Relaxed surfaces of Zr3N2 (R-3c)

Miller indices refer to the conventional cell with roughly a = 5.7 Å, c = 15.7 Å. A slab's termination, or an adsorbate's site, needn't be the most stable one. Unless it was free, the lattice is the bulk crystal's, which may come from another functional.

A (0001) slab with Zr6 beyond the crystal's formula (N8Zr18), relaxed in r2SCAN:
26
Lattice="5.6464 0 0 -2.8232 4.8899 0 0 0 28.0936" pbc="T T F"
Zr -0.888 1.562 7.545
Zr 1.915 3.34 7.545
Zr -1.027 4.878 7.545
N 0 0 8.866
Zr 3.762 0.003 10.126
Zr 0.945 1.63 10.126
Zr 3.763 3.257 10.126
N 2.823 1.63 11.442
N 0 3.26 11.359
Zr -0.923 1.674 12.743
Zr 1.835 3.254 12.743
Zr -0.912 4.852 12.743
N 0 0 13.958
N 0 3.26 14.135
Zr 3.811 0.006 15.35
Zr 0.923 1.586 15.35
Zr 3.736 3.298 15.35
N 0 0 16.734
N 2.823 1.63 16.651
Zr 1.884 0.003 17.968
Zr 4.702 1.63 17.968
Zr 1.884 3.257 17.968
N 0 3.26 19.228
Zr 0.888 1.698 20.549
Zr -1.796 3.272 20.549
Zr 0.908 4.81 20.549

A (0001) slab with Zr9 beyond the crystal's formula (N14Zr30), relaxed in r2SCAN:
44
Lattice="5.6464 0 0 0 9.7798 0 0 0 25.4749" pbc="T T F"
Zr 3.857 0.051 7.517
Zr 0.902 1.581 7.528
Zr 3.718 3.269 7.535
Zr 0.994 4.911 7.587
Zr 3.787 6.424 7.57
Zr 0.864 8.219 7.572
N 0.006 6.525 8.703
N 2.823 4.897 8.827
N 0.003 9.773 8.869
Zr 1.885 0.015 10.142
Zr 4.718 1.633 10.131
Zr 1.896 3.256 10.146
Zr 4.749 4.904 10.096
Zr 1.829 6.534 10.106
Zr 4.704 8.103 10.094
N 2.831 8.152 11.349
N 2.833 1.627 11.428
N 5.639 3.263 11.357
N 5.634 6.521 11.497
Zr 0.914 1.673 12.739
Zr 3.809 3.248 12.748
Zr 0.917 4.858 12.738
Zr 3.741 6.551 12.737
Zr 0.986 8.162 12.727
Zr 3.737 9.736 12.736
N 0.01 0.003 14.047
N 2.811 4.888 13.978
N 0.008 3.258 14.126
N 2.816 8.147 14.118
Zr 4.709 1.615 15.333
Zr 4.719 8.154 15.329
Zr 1.894 9.777 15.344
Zr 1.881 3.307 15.381
Zr 4.652 4.875 15.369
Zr 1.925 6.506 15.379
N 2.826 1.637 16.606
N 0 6.512 16.648
N 2.829 4.885 16.772
Zr 3.725 0.049 17.947
Zr 3.687 3.191 17.903
Zr 0.963 4.986 17.905
Zr 3.817 6.499 17.888
Zr 0.895 8.141 17.94
Zr 1.034 1.579 17.958

A (0001) slab with Zr15 beyond the crystal's formula (N10Zr30), relaxed in r2SCAN:
40
Lattice="5.6464 0 0 0 9.7798 0 0 0 25.4749" pbc="T T F"
Zr 0.931 1.585 7.587
Zr 3.731 3.311 7.561
Zr 0.99 4.876 7.581
Zr 3.706 6.481 7.563
Zr 0.947 8.213 7.588
Zr 3.814 9.767 7.576
N 2.809 4.889 8.846
Zr 1.974 0.007 10.117
Zr 4.677 1.69 10.102
Zr 1.878 3.251 10.125
Zr 4.693 4.891 10.116
Zr 1.872 6.526 10.125
Zr 4.685 8.081 10.109
N 2.832 1.623 11.434
N 0.003 3.252 11.357
N 0.002 6.527 11.43
N 2.831 8.154 11.354
Zr 0.931 1.67 12.733
Zr 3.816 3.257 12.738
Zr 0.92 4.855 12.733
Zr 3.743 6.555 12.742
Zr 0.992 8.153 12.737
Zr 3.754 9.74 12.742
N 0.009 0.007 14.041
N 2.825 4.883 14.044
N 0.008 3.256 14.121
N 2.827 8.157 14.118
Zr 4.702 8.159 15.35
Zr 4.797 1.623 15.358
Zr 1.862 3.329 15.366
Zr 4.695 4.883 15.35
Zr 1.87 6.519 15.359
Zr 1.854 9.719 15.373
N 5.633 6.521 16.629
Zr 3.755 0.045 17.888
Zr 0.991 1.643 17.899
Zr 3.77 3.197 17.887
Zr 0.883 4.929 17.912
Zr 3.813 6.533 17.894
Zr 0.908 8.099 17.914

A (0001) slab with Zr3 beyond the crystal's formula (N10Zr18), relaxed in r2SCAN:
28
Lattice="5.6464 0 0 -2.8232 4.8899 0 0 0 28.0936" pbc="T T F"
Zr 3.815 0.059 7.554
Zr 0.967 1.556 7.554
Zr 3.688 3.275 7.554
N 2.823 1.63 8.745
N 0 0 8.843
Zr 1.912 0.035 10.104
Zr 4.661 1.638 10.104
Zr 1.897 3.217 10.104
N 0 3.26 11.356
N 2.823 1.63 11.513
Zr 0.923 1.673 12.743
Zr -1.836 3.254 12.743
Zr 0.913 4.853 12.743
N 0 0 13.961
N 0 3.26 14.132
Zr 1.836 0.006 15.351
Zr 4.723 1.587 15.351
Zr 1.91 3.297 15.351
N 2.823 1.63 16.58
N 0 0 16.738
Zr 3.749 0.043 17.99
Zr 0.986 1.622 17.99
Zr 3.735 3.225 17.99
N 2.823 1.63 19.348
N 0 3.26 19.251
Zr -0.967 1.703 20.54
Zr 1.831 3.201 20.54
Zr -0.865 4.875 20.54

A (0001) slab with Zr6 beyond the crystal's formula (N16Zr30), relaxed in r2SCAN:
46
Lattice="5.6464 0 0 0 9.7798 0 0 0 27.9319" pbc="T T F"
N 0.023 0.014 7.819
Zr 1.003 1.602 8.603
Zr 0.831 4.948 8.735
Zr 0.9 8.141 8.687
Zr 3.843 0.055 8.775
Zr 3.776 3.197 8.829
Zr 3.799 6.559 8.869
N 2.814 8.158 9.945
N 2.817 1.634 10.085
N 5.641 6.521 10.077
Zr 1.879 3.262 11.34
Zr 1.899 6.555 11.318
Zr 1.917 9.746 11.306
Zr 4.708 1.632 11.4
Zr 4.699 4.881 11.393
Zr 4.66 8.16 11.355
N 2.805 4.89 12.571
N 0.017 9.775 12.579
N 0.005 3.262 12.666
N 2.808 8.143 12.734
Zr 3.807 0.011 13.962
Zr 0.92 1.585 13.957
Zr 3.744 3.305 13.975
Zr 0.983 4.879 13.97
Zr 3.736 6.485 13.971
Zr 0.913 8.184 13.961
N 5.632 6.527 15.198
N 2.828 1.628 15.266
N 5.628 0 15.36
N 2.84 4.895 15.353
Zr 1.876 0.009 16.538
Zr 1.885 3.258 16.532
Zr 4.702 1.628 16.592
Zr 4.74 4.923 16.626
Zr 1.836 6.51 16.577
Zr 4.722 8.115 16.614
N 5.64 3.256 17.846
N 2.818 8.149 17.855
N 5.637 6.511 17.987
Zr 0.953 1.693 19.103
Zr 0.976 8.11 19.063
Zr 1.019 4.835 19.157
Zr 3.724 6.529 19.245
Zr 3.654 9.722 19.197
Zr 3.826 3.288 19.329
N 2.847 4.876 20.113

A (0001) slab with Zr3 beyond the crystal's formula (N18Zr30), relaxed in r2SCAN:
48
Lattice="5.6464 0 0 0 9.7798 0 0 0 27.9319" pbc="T T F"
N 0.073 0.007 7.802
Zr 3.869 0.014 8.679
Zr 0.935 1.636 8.686
Zr 0.917 8.143 8.67
Zr 0.794 4.905 8.75
Zr 3.825 6.594 8.845
Zr 3.771 3.183 8.863
N 5.643 3.272 9.994
N 2.82 8.157 9.97
N 2.818 1.633 10.077
N 0.003 6.507 10.097
Zr 4.731 1.66 11.347
Zr 1.815 3.254 11.333
Zr 1.907 6.562 11.323
Zr 4.669 8.148 11.345
Zr 1.935 9.744 11.318
Zr 4.7 4.843 11.355
N 2.809 4.892 12.576
N 0.002 9.778 12.571
N 2.814 8.142 12.738
N 5.64 3.264 12.752
Zr 0.918 1.582 13.954
Zr 3.742 3.308 13.977
Zr 0.981 4.892 13.976
Zr 3.73 6.49 13.975
Zr 0.907 8.18 13.957
Zr 3.804 9.778 13.956
N 2.817 1.626 15.18
N 5.637 6.528 15.194
N 2.825 4.892 15.361
N 5.632 9.778 15.356
Zr 1.877 0.047 16.577
Zr 4.638 1.636 16.598
Zr 1.907 3.23 16.585
Zr 4.758 4.925 16.614
Zr 1.846 6.521 16.587
Zr 4.73 8.108 16.609
N 2.827 8.163 17.835
N 2.82 1.618 17.938
N 5.642 3.257 17.854
N 5.643 6.513 17.962
Zr 0.948 1.707 19.069
Zr 1.002 8.075 19.087
Zr 3.758 3.254 19.246
Zr 3.617 9.765 19.182
Zr 1.046 4.876 19.253
Zr 3.74 6.526 19.262
N 2.896 4.883 20.13
